YRuGa (P-62m)

YRuGa was modelled from ScRuGa (P-62m; itself a constructed crystal) by replacing Sc by Y.

Structure relaxed by r2SCAN in our DFT code. Relaxed separately: the hybrid HSE06 (our DFT code), PBEsol (our DFT code) and the machine-learned potential PET-OMat-S.

Computing times, on virtual CPUs of a shared AMD EPYC server
Method | k-points | One run
r2SCAN (our DFT code) | 5×5×10 | 65 s on 1 CPU
r2SCAN (VASP) | 5×5×10 | not given
PBEsol (our DFT code) | 5×5×10 | 36 s on 1 CPU
MS0 (VASP) | 5×5×10 | not given
r2SCAN+SOC (our DFT code) | 5×5×10 | 72 s on 2 CPUs
HSE06 (our DFT code) | 5×5×10 | 56 s on 8 CPUs
HISS (our DFT code) | 5×5×10 | 61 s on 8 CPUs
PET-OMat-S | n/a | under 1 s on 1 CPU
One run is the wall time to compute the 9-atom cell from scratch, at fixed geometry with those k-points, plus any analysis of its bands, orbitals and charges, which differs between methods.

HSE06 tends to make a metal's bands too wide and its moments too large, so a GGA is often nearer to measurement. The density of states is a broadened average over interpolated bands, and can be 20% or more from the value at the Fermi level itself.

The crystal is hexagonal (P-62m). Its primitive cell in extended XYZ format, in Å:
9
Lattice="7.3401 0 0 -3.67 6.3567 0 0 0 3.5624" pbc="T T T"
Y -2.258 3.911 0
Y 4.516 0 0
Y 1.412 2.446 0
Ga 0 0 0
Ga 3.67 2.119 1.781
Ga 0 4.238 1.781
Ru -0.934 1.617 1.781
Ru 1.867 0 1.781
Ru 2.736 4.739 1.781

Property | r2SCAN | HSE06 | PBEsol | PET-OMat-S
Formation energy (eV/atom) | −0.545 | −0.606 | −0.487 | −0.485
Volume per atom (Å³) | 18.47 | 18.36 | 17.98 | 18.79
Bulk modulus (GPa) | n/a | n/a | 126 | 112
Density of states at E_F (states/eV per atom) | 0.72 | 0.49 | 0.76 | n/a
Shear modulus (GPa) | n/a | n/a | 45 | 42
Debye temperature from elasticity (K) | n/a | n/a | 304 | 295
Highest phonon at Γ (cm⁻¹) | n/a | n/a | 260 | 250

It has no band gap in r2SCAN, and the states at the Fermi level are mainly Ru d and Y d. It has none in HSE06 or HISS either.

At 0 K, PBEsol finds an imaginary vibration in a supercell of 144 atoms, which may only come from too few k-points.